Relaxed structures from a DFT study of self-trapped holes (a peroxide at charge +2) in amorphous In-Ga oxide (In:Ga = 1:1)

They can include metastable forms and reference structures, such as a clean host or a free molecule. Learned potentials proposed many of the starting structures, and made any amorphous part.

A periodic cell (Ga36In36O108, charge +2), relaxed in r2SCAN:
180
Lattice="13.2311 0 0 0 13.2311 0 0 0 13.2311" pbc="T T T"
O 3.227 11.756 0.031
In 3.071 0.717 0.063
Ga 0.86 3.33 0.083
O 8.395 9.785 0.118
In 11.17 1.18 0.237
O 6.675 3.964 0.159
O 8.998 5.205 0.256
O 6.832 6.878 0.293
In 4.853 10.566 0.436
In 10.841 4.571 0.766
O 12.59 5.502 0.918
O 4.269 8.571 0.856
O 12.826 2.273 1.004
O 1.819 4.46 1.129
O 9.764 12.052 1.079
O 11.217 12.401 1.099
Ga 0.244 9.061 1.233
O 4.59 5.719 1.281
O 1.787 7.588 1.31
Ga 7.573 5.205 1.4
O 6.35 11.596 1.423
In 6.029 2.5 1.563
O 11.789 9.94 1.631
O 2.037 0.868 1.857
O 9.794 1.423 1.877
In 5.576 7.416 2.05
Ga 3.407 4.585 2.068
In 7.893 10.322 2.091
Ga 2.958 8.837 2.322
O 1.472 9.954 2.347
O 4.154 2.945 2.351
In 0.755 5.976 2.419
O 4.202 0.035 2.531
In 2.37 11.917 2.58
O 7.227 3.864 2.742
O 3.983 10.447 2.663
In 0.212 1.294 2.846
O 10.391 4.153 2.793
O 7.189 6.363 2.842
O 12.891 7.896 2.807
Ga 11.052 8.641 2.802
Ga 11.956 11.415 2.762
Ga 9.283 13.135 2.826
O 0.252 12.413 2.948
Ga 5.923 12.7 2.876
O 6.739 1.167 3.06
O 9.347 9.322 3.067
O 6.613 8.987 3.234
Ga 3.32 1.563 3.267
Ga 10.322 2.442 3.345
O 10.284 6.959 3.297
O 2.498 5.321 3.494
O 7.919 12.051 3.468
O 4.002 7.867 3.642
O 10.667 12.342 3.76
O 1.683 2.25 4.031
Ga 10.995 5.446 4.006
O 11.868 1.822 4.143
O 12.817 5.355 4.059
In 8.413 7.702 4.068
Ga 6.68 4.968 4.178
O 11.844 9.922 4.196
In 5.05 9.823 4.387
O 9.206 1.413 4.47
Ga 0.088 8.657 4.467
O 5.507 11.958 4.618
Ga 7.378 1.793 4.747
O 4.889 5.07 4.714
Ga 3.432 6.354 4.706
O 2.589 12.411 4.736
O 4.259 1.551 4.97
O 1.511 7.225 4.959
O 7.7 6.096 5.287
O 1.234 9.832 5.255
In 11.005 0.277 5.466
O 6.895 3.435 5.479
Ga 4.177 12.995 5.523
In 7.493 11.921 5.587
Ga 1.472 2.813 5.724
O 10.557 4.814 5.662
Ga 0.147 6.064 5.668
Ga 1.242 11.591 5.671
O 12.274 7.761 5.805
O 9.271 8.596 5.837
In 10.77 10.054 5.945
O 12.861 12.468 5.932
In 4.739 3.382 6.014
O 7.003 0.629 6.141
O 3.935 9.757 6.139
O 6.803 10.057 6.222
O 0.186 4.019 6.329
O 9.563 11.894 6.393
In 8.634 4.816 6.549
In 2.295 8.509 6.531
O 3.588 6.822 6.55
O 2.776 3.639 6.746
O 1.505 1.385 6.985
In 11.483 3.395 6.983
Ga 8.045 8.884 7.125
O 11.709 1.296 7.204
O 9.428 3.03 7.273
O 4.487 12.796 7.327
Ga 0.079 0.304 7.406
O 0.428 6.434 7.466
O 1.647 11.512 7.498
Ga 12.587 8.005 7.679
In 5.221 9.437 7.662
O 11.978 9.937 7.651
O 4.703 2.45 7.988
O 6.68 8.025 7.955
In 6.114 0.774 8.132
Ga 2.843 2.095 8.212
O 1.056 8.903 8.183
Ga 9.052 11.742 8.247
In 0.911 4.633 8.343
O 8.717 5.884 8.293
Ga 3.917 6.329 8.314
O 8.935 9.859 8.393
O 5.484 5.338 8.46
O 7.335 12.258 8.548
Ga 0.289 10.782 8.685
O 12.101 4.236 8.843
In 3.214 12.039 8.833
O 7.089 2.55 8.903
Ga 8.91 2.679 8.964
O 11.324 7.648 8.982
O 3.872 8.136 8.981
O 13.092 12.635 9
O 2.63 5.423 9.222
Ga 5.769 3.76 9.395
In 7.093 6.588 9.423
O 4.882 10.574 9.392
O 10.45 11.711 9.361
O 2.654 0.686 9.476
O 1.69 2.958 9.472
O 9.48 1.033 9.57
In 10.697 9.582 9.566
In 10.163 6.108 9.772
In 11.423 0.165 9.996
In 1.803 8.663 10.114
O 1.996 10.897 10.15
O 9.614 3.861 10.193
O 12.853 9.751 10.223
O 5.552 0.276 10.272
In 6.434 11.631 10.43
O 8.725 7.529 10.589
Ga 4.781 8.986 10.64
Ga 1.329 1.329 10.705
O 6.908 4.837 10.736
O 12.678 1.649 10.778
O 4.741 3.122 10.796
In 11.78 3.584 10.838
In 2.698 4.146 10.965
O 5.904 7.534 10.96
Ga 8.748 0.536 11.209
O 1.365 7.103 11.353
Ga 5.699 1.66 11.495
O 11.205 5.573 11.475
O 8.128 12.068 11.541
O 3.249 9.04 11.634
O 10.629 10.169 11.677
O 7.592 1.837 11.776
O 0.437 4.311 11.767
O 5.915 10.081 11.822
O 10.404 0.036 11.922
O 3.697 5.641 11.914
In 8.424 3.812 11.961
Ga 12.378 9.764 12.042
Ga 1.865 11.392 11.976
O 1.502 13.192 11.964
O 2.164 2.415 12.225
In 12.931 6.357 12.244
In 7.6 8.288 12.156
In 5.648 5.527 12.353
O 10.536 3.001 12.617
Ga 9.414 11.18 12.587
In 2.929 7.303 12.82
O 0.603 10.457 12.911
O 12.496 8.222 13.042
O 5.075 1.343 13.193

A periodic cell (Ga36In36O108, charge +2), relaxed in HSE06:
180
Lattice="13.2311 0 0 0 13.2311 0 0 0 13.2311" pbc="T T T"
In 3.07 0.713 0.054
Ga 0.868 3.322 0.077
O 8.366 9.772 0.121
In 11.173 1.195 0.235
O 6.667 3.952 0.158
O 8.984 5.188 0.271
O 6.804 6.86 0.301
In 4.834 10.556 0.429
In 10.833 4.594 0.778
O 12.568 5.539 0.924
O 4.27 8.557 0.854
O 12.85 2.237 0.988
O 9.786 12.048 1.052
O 11.203 12.401 1.08
O 1.79 4.431 1.175
Ga 0.233 9.062 1.235
O 4.619 5.672 1.324
O 1.787 7.574 1.297
Ga 7.546 5.204 1.401
O 6.327 11.558 1.435
In 6.011 2.506 1.571
O 11.786 9.934 1.645
O 2.049 0.842 1.849
O 9.788 1.409 1.858
Ga 3.392 4.574 2.084
In 5.553 7.391 2.067
In 7.863 10.293 2.098
Ga 2.949 8.823 2.306
O 1.482 9.956 2.304
O 4.143 2.934 2.363
In 0.749 5.977 2.421
O 4.193 0.011 2.546
In 2.367 11.908 2.595
O 7.21 3.865 2.732
O 3.965 10.434 2.655
Ga 11.959 11.418 2.744
In 0.228 1.282 2.826
O 10.411 4.14 2.8
O 12.9 7.906 2.817
Ga 11.049 8.641 2.82
Ga 9.287 13.115 2.796
O 7.18 6.359 2.852
O 0.255 12.408 2.942
Ga 5.915 12.69 2.866
O 6.729 1.154 3.044
O 9.321 9.276 3.03
O 6.591 8.972 3.245
Ga 3.321 1.543 3.267
Ga 10.319 2.422 3.322
O 10.296 6.953 3.321
O 7.927 12.038 3.445
O 2.494 5.339 3.499
O 3.984 7.86 3.635
O 10.667 12.335 3.735
O 1.682 2.217 4.035
Ga 11.007 5.435 4.01
O 11.867 1.789 4.091
O 12.824 5.371 4.065
In 8.416 7.676 4.063
Ga 6.679 4.94 4.189
O 11.818 9.908 4.209
In 5.026 9.819 4.364
O 9.205 1.403 4.45
Ga 0.072 8.648 4.489
O 5.516 11.938 4.606
Ga 7.376 1.77 4.736
O 4.892 5.069 4.735
Ga 3.435 6.349 4.718
O 2.602 12.382 4.746
O 4.257 1.527 4.967
O 1.494 7.225 4.992
O 1.233 9.829 5.24
O 7.73 6.057 5.275
In 11.023 0.263 5.424
O 6.865 3.398 5.452
Ga 4.191 12.977 5.52
In 7.508 11.912 5.556
Ga 1.476 2.8 5.722
O 10.601 4.836 5.686
Ga 0.135 6.062 5.687
Ga 1.246 11.582 5.679
O 12.266 7.769 5.83
O 9.242 8.6 5.829
O 12.877 12.472 5.924
In 4.745 3.35 5.994
In 10.762 10.022 5.961
O 7.009 0.602 6.131
O 3.958 9.719 6.128
O 0.202 4.01 6.329
O 6.815 10.091 6.264
O 9.566 11.876 6.376
In 2.295 8.519 6.523
In 8.699 4.883 6.581
O 3.564 6.818 6.559
O 2.795 3.606 6.733
O 1.496 1.387 6.991
In 11.498 3.397 6.995
O 11.697 1.305 7.135
Ga 8.044 8.908 7.14
O 9.44 3.094 7.302
O 4.494 12.793 7.327
Ga 0.057 0.324 7.388
O 0.361 6.398 7.491
O 1.663 11.474 7.499
O 11.987 9.944 7.646
Ga 12.58 7.996 7.703
In 5.228 9.451 7.663
O 4.719 2.441 7.977
O 6.685 8.05 7.977
In 6.125 0.774 8.131
Ga 2.858 2.093 8.2
O 1.056 8.876 8.178
Ga 9.056 11.754 8.23
In 0.917 4.618 8.348
O 8.713 5.922 8.329
Ga 3.908 6.341 8.321
O 8.967 9.874 8.385
O 5.473 5.357 8.497
O 7.358 12.288 8.587
Ga 0.294 10.793 8.675
O 12.143 4.162 8.849
In 3.212 12.045 8.824
O 7.095 2.557 8.905
Ga 8.913 2.708 8.982
O 11.296 7.685 8.999
O 3.872 8.15 8.977
O 13.08 12.644 8.969
O 2.621 5.433 9.227
O 10.452 11.748 9.347
Ga 5.778 3.764 9.396
In 7.066 6.6 9.442
O 4.898 10.586 9.384
O 2.655 0.684 9.457
O 1.732 2.966 9.473
O 9.504 1.071 9.579
In 10.727 9.638 9.551
In 10.128 6.172 9.822
In 11.436 0.184 10.002
In 1.812 8.678 10.101
O 2.006 10.903 10.142
O 9.607 3.889 10.219
O 12.858 9.78 10.211
O 5.565 0.289 10.28
In 6.438 11.653 10.445
O 8.673 7.514 10.633
Ga 4.782 9.011 10.631
Ga 1.343 1.347 10.694
O 12.697 1.668 10.748
O 4.751 3.129 10.795
In 11.782 3.602 10.845
O 6.894 4.848 10.755
In 2.716 4.15 10.962
O 5.883 7.552 10.972
Ga 8.767 0.545 11.205
O 1.351 7.138 11.348
O 11.233 5.6 11.448
Ga 5.709 1.67 11.502
O 8.146 12.078 11.545
O 3.249 9.046 11.62
O 10.633 10.183 11.668
O 7.604 1.843 11.771
O 0.436 4.322 11.785
O 5.903 10.106 11.818
O 10.429 0.087 11.909
O 1.527 13.209 11.946
In 8.414 3.82 11.968
O 3.674 5.626 11.974
Ga 12.384 9.778 12.031
Ga 1.864 11.407 11.964
O 2.174 2.426 12.221
In 7.558 8.276 12.179
In 12.939 6.366 12.251
In 5.629 5.507 12.369
O 10.569 3.033 12.633
Ga 9.393 11.147 12.591
In 2.912 7.33 12.796
O 0.594 10.485 12.893
O 12.511 8.24 13.03
O 5.064 1.355 13.194
O 3.245 11.761 13.224

A periodic cell (Ga36In36O108, charge +1, net moment 1 μB), relaxed in r2SCAN:
180
Lattice="13.2311 0 0 0 13.2311 0 0 0 13.2311" pbc="T T T"
O 8.254 9.597 0.033
In 3.039 0.694 0.08
Ga 0.878 3.409 0.077
In 11.331 1.204 0.186
O 6.691 3.877 0.155
O 6.806 6.74 0.243
O 9.023 5.15 0.282
In 4.85 10.57 0.422
In 10.875 4.502 0.811
O 4.282 8.55 0.828
O 12.57 5.545 0.904
O 12.858 2.44 1.035
O 1.856 4.579 1.058
O 9.295 11.787 1.09
Ga 0.253 9.131 1.201
O 4.644 5.644 1.308
O 1.793 7.597 1.297
Ga 7.56 5.171 1.383
O 6.298 11.598 1.444
In 5.976 2.479 1.594
O 12.133 13.002 1.58
O 11.852 10.083 1.661
O 1.952 0.664 1.867
O 9.928 1.287 1.869
In 5.597 7.403 2.015
In 7.906 10.344 2.003
Ga 3.393 4.58 2.078
O 4.053 2.893 2.304
Ga 2.981 8.821 2.302
O 1.534 9.988 2.253
In 0.747 6.008 2.399
O 4.222 0.06 2.538
Ga 9.368 12.872 2.56
O 7.174 3.865 2.742
O 4.02 10.41 2.677
In 2.465 11.885 2.661
In 0.157 1.17 2.835
O 10.395 4.08 2.811
O 7.21 6.362 2.814
O 12.892 7.95 2.773
Ga 11.065 8.672 2.765
Ga 12.109 11.406 2.932
Ga 5.963 12.711 2.896
O 9.348 9.271 2.956
O 6.718 1.2 3.099
O 6.634 8.976 3.202
Ga 3.299 1.527 3.312
Ga 10.343 2.352 3.35
O 10.323 6.941 3.288
O 2.476 5.3 3.501
O 7.928 12.086 3.495
O 0.438 12.217 3.547
O 4.014 7.837 3.616
O 10.701 12.339 3.731
O 1.649 2.188 4.006
Ga 10.99 5.41 4.002
O 12.819 5.356 4.031
In 8.447 7.698 4.024
O 11.899 1.785 4.181
Ga 6.675 4.989 4.17
O 11.814 9.884 4.226
In 5.11 9.814 4.389
Ga 0.064 8.623 4.482
O 9.246 1.558 4.612
O 5.514 11.966 4.623
O 4.883 5.065 4.712
Ga 3.426 6.35 4.691
Ga 7.409 1.806 4.763
O 2.659 12.401 4.795
O 1.502 7.225 4.93
O 4.255 1.567 4.994
O 1.199 9.841 5.225
O 7.734 6.092 5.26
Ga 1.067 11.663 5.431
In 10.916 0.317 5.498
O 6.895 3.455 5.497
In 7.496 11.949 5.577
Ga 4.212 13.003 5.552
Ga 1.436 2.771 5.701
O 10.56 4.786 5.666
Ga 0.153 6.038 5.656
O 12.269 7.699 5.794
O 9.276 8.664 5.782
In 4.738 3.39 6.033
In 10.762 10.146 5.967
O 12.64 12.352 6.035
O 3.955 9.74 6.119
O 6.975 0.65 6.153
O 6.79 10.073 6.203
O 0.179 4.015 6.31
O 9.532 11.93 6.416
In 8.614 4.74 6.508
O 3.559 6.814 6.535
In 2.291 8.54 6.485
O 2.75 3.59 6.731
O 1.45 1.36 6.971
In 11.48 3.362 6.978
Ga 8.041 8.894 7.072
O 11.72 1.288 7.249
O 9.434 2.987 7.3
Ga 0.066 0.213 7.418
O 1.509 11.611 7.394
O 4.485 12.826 7.354
O 0.459 6.431 7.455
Ga 12.581 7.985 7.654
In 5.225 9.415 7.657
O 11.947 9.897 7.653
O 6.687 7.987 7.872
O 4.686 2.474 8.022
O 1.048 8.924 8.143
In 6.106 0.789 8.152
Ga 2.811 2.08 8.189
In 0.9 4.622 8.328
O 8.695 5.802 8.251
Ga 3.896 6.334 8.302
Ga 9.027 11.739 8.282
O 8.911 9.851 8.372
O 5.462 5.33 8.454
O 7.311 12.261 8.542
Ga 0.237 10.774 8.632
In 3.125 12.022 8.733
O 12.081 4.255 8.834
O 7.089 2.554 8.916
O 11.318 7.612 8.946
Ga 8.914 2.636 8.988
O 3.852 8.132 8.959
O 13.083 12.621 9.064
O 2.622 5.405 9.208
O 4.85 10.587 9.34
O 10.458 11.678 9.349
Ga 5.759 3.756 9.4
In 7.092 6.568 9.366
O 2.631 0.673 9.453
O 1.668 2.947 9.469
O 9.479 1.004 9.644
In 10.652 9.53 9.567
In 10.188 6.028 9.682
In 11.414 0.133 10.036
In 1.787 8.665 10.076
O 1.971 10.889 10.099
O 9.624 3.832 10.196
O 12.816 9.728 10.198
O 5.554 0.325 10.279
In 6.389 11.665 10.424
O 8.772 7.459 10.498
Ga 4.774 9.034 10.631
Ga 1.32 1.325 10.7
O 6.919 4.841 10.738
O 12.664 1.643 10.838
In 11.795 3.59 10.838
O 4.765 3.167 10.857
O 5.937 7.601 10.879
In 2.668 4.155 10.961
Ga 8.782 0.488 11.304
O 1.322 7.131 11.341
O 11.202 5.573 11.434
Ga 5.715 1.67 11.53
O 8.146 12.012 11.484
O 3.22 9.04 11.601
O 0.456 4.354 11.738
O 10.572 10.13 11.681
O 7.614 1.807 11.807
O 5.804 10.181 11.793
O 3.684 5.669 11.881
Ga 1.874 11.389 11.932
In 8.447 3.79 11.965
Ga 12.343 9.779 12.01
O 1.485 13.189 11.951
O 10.459 13.23 12.003
In 7.646 8.081 12.1
O 2.157 2.421 12.239
In 12.884 6.398 12.236
In 5.599 5.375 12.363
O 10.558 2.989 12.61
Ga 9.291 11.049 12.637
In 2.904 7.319 12.789
O 0.581 10.478 12.854
O 12.458 8.265 13.066
O 5.045 1.334 13.205
O 3.234 11.753 13.206

A periodic cell (Ga36In36O108, charge +1, net moment 1 μB), relaxed in HSE06:
180
Lattice="13.2311 0 0 0 13.2311 0 0 0 13.2311" pbc="T T T"
O 8.2 9.573 0.013
In 3.035 0.694 0.074
Ga 0.886 3.401 0.074
In 11.313 1.242 0.196
O 6.687 3.84 0.168
O 6.762 6.698 0.242
O 8.995 5.15 0.286
In 4.826 10.582 0.438
In 10.854 4.558 0.809
O 4.283 8.549 0.833
O 12.562 5.563 0.899
O 12.89 2.396 1.018
O 1.833 4.547 1.106
O 9.271 11.748 1.071
Ga 0.243 9.138 1.199
O 4.657 5.6 1.342
O 1.796 7.582 1.287
Ga 7.528 5.159 1.387
O 6.284 11.568 1.472
O 12.141 12.981 1.535
In 5.964 2.467 1.617
O 11.854 10.073 1.685
O 1.973 0.652 1.869
O 9.911 1.263 1.852
In 5.572 7.382 2.024
In 7.892 10.32 1.997
Ga 3.38 4.567 2.103
O 1.542 9.985 2.221
O 4.054 2.885 2.33
Ga 2.974 8.809 2.296
In 0.744 6.007 2.398
Ga 9.375 12.837 2.529
O 4.228 0.043 2.562
O 7.159 3.863 2.744
O 4.004 10.397 2.687
In 2.468 11.876 2.668
In 0.181 1.157 2.815
O 10.419 4.066 2.798
O 7.192 6.357 2.815
O 12.899 7.954 2.782
Ga 11.065 8.662 2.777
O 9.331 9.219 2.908
Ga 5.969 12.703 2.905
Ga 12.124 11.383 2.957
O 6.721 1.192 3.105
O 6.621 8.962 3.207
Ga 3.304 1.508 3.32
Ga 10.338 2.332 3.318
O 10.33 6.926 3.299
O 2.471 5.315 3.512
O 7.939 12.072 3.487
O 0.448 12.208 3.535
O 4.003 7.823 3.607
O 10.71 12.333 3.703
O 1.654 2.158 4.017
Ga 10.996 5.392 4.002
O 12.822 5.371 4.035
In 8.446 7.674 4.009
O 11.901 1.75 4.113
Ga 6.67 4.971 4.179
O 11.793 9.871 4.244
In 5.107 9.812 4.375
Ga 0.056 8.614 4.497
O 9.26 1.568 4.61
O 5.525 11.952 4.628
O 4.883 5.06 4.736
Ga 3.428 6.348 4.704
Ga 7.423 1.798 4.769
O 2.67 12.386 4.801
O 4.259 1.551 5
O 1.49 7.23 4.958
O 7.753 6.067 5.242
O 1.198 9.839 5.214
Ga 1.083 11.658 5.443
In 10.935 0.304 5.451
O 6.889 3.439 5.495
In 7.511 11.945 5.558
Ga 4.223 12.99 5.555
Ga 1.439 2.759 5.703
O 10.571 4.787 5.67
Ga 0.146 6.042 5.665
O 12.263 7.706 5.811
O 9.245 8.664 5.762
In 4.742 3.366 6.021
In 10.741 10.108 5.982
O 12.674 12.374 6.024
O 3.982 9.694 6.105
O 6.991 0.633 6.153
O 6.797 10.104 6.234
O 0.187 4.003 6.308
O 9.541 11.915 6.4
In 8.636 4.769 6.522
O 3.533 6.809 6.543
In 2.29 8.554 6.482
O 2.764 3.563 6.725
O 1.445 1.361 6.981
In 11.48 3.375 6.986
Ga 8.036 8.914 7.072
O 11.703 1.308 7.174
O 9.439 3.034 7.327
Ga 0.032 0.254 7.403
O 1.54 11.554 7.401
O 4.484 12.841 7.36
O 0.402 6.398 7.469
O 11.955 9.904 7.641
Ga 12.576 7.975 7.67
In 5.228 9.412 7.661
O 6.695 8 7.875
O 4.702 2.482 8.019
O 1.045 8.895 8.142
In 6.116 0.799 8.15
Ga 2.826 2.082 8.183
In 0.904 4.608 8.324
O 8.682 5.811 8.271
Ga 3.883 6.348 8.311
O 8.948 9.861 8.348
Ga 9.033 11.75 8.267
O 5.448 5.355 8.502
Ga 0.24 10.781 8.614
O 7.335 12.296 8.573
In 3.121 12.031 8.731
O 12.11 4.207 8.836
O 7.094 2.566 8.925
O 11.29 7.641 8.949
Ga 8.918 2.66 9.006
O 3.844 8.148 8.95
O 13.067 12.63 9.025
O 2.604 5.42 9.212
O 4.87 10.602 9.321
O 10.454 11.71 9.346
O 2.631 0.677 9.441
Ga 5.765 3.766 9.409
In 7.074 6.584 9.38
O 1.702 2.959 9.468
In 10.682 9.578 9.548
O 9.51 1.041 9.657
In 10.168 6.058 9.7
In 11.429 0.143 10.05
In 1.816 8.68 10.059
O 1.988 10.896 10.109
O 9.622 3.856 10.218
O 12.813 9.765 10.184
O 5.565 0.357 10.28
In 6.389 11.707 10.43
O 8.749 7.408 10.533
Ga 4.79 9.098 10.641
Ga 1.335 1.345 10.693
O 12.683 1.665 10.797
In 11.803 3.607 10.842
O 6.903 4.858 10.769
O 4.777 3.187 10.874
O 5.964 7.689 10.864
In 2.662 4.173 10.958
Ga 8.801 0.496 11.299
O 1.317 7.172 11.338
O 11.237 5.597 11.405
Ga 5.725 1.685 11.544
O 8.159 12.025 11.479
O 3.229 9.041 11.59
O 0.467 4.365 11.75
O 10.565 10.125 11.671
O 7.629 1.814 11.804
O 5.738 10.29 11.801
O 3.665 5.663 11.925
Ga 1.864 11.404 11.936
O 1.511 13.207 11.936
O 10.483 0.051 11.997
In 8.438 3.8 11.966
Ga 12.341 9.786 11.997
In 7.651 8.008 12.13
O 2.167 2.434 12.234
In 12.9 6.41 12.235
In 5.564 5.303 12.396
O 10.585 3.037 12.627
Ga 9.252 11.005 12.623
In 2.897 7.347 12.773
O 0.559 10.505 12.843
O 12.47 8.277 13.054
O 5.034 1.341 13.209
O 3.212 11.757 13.226
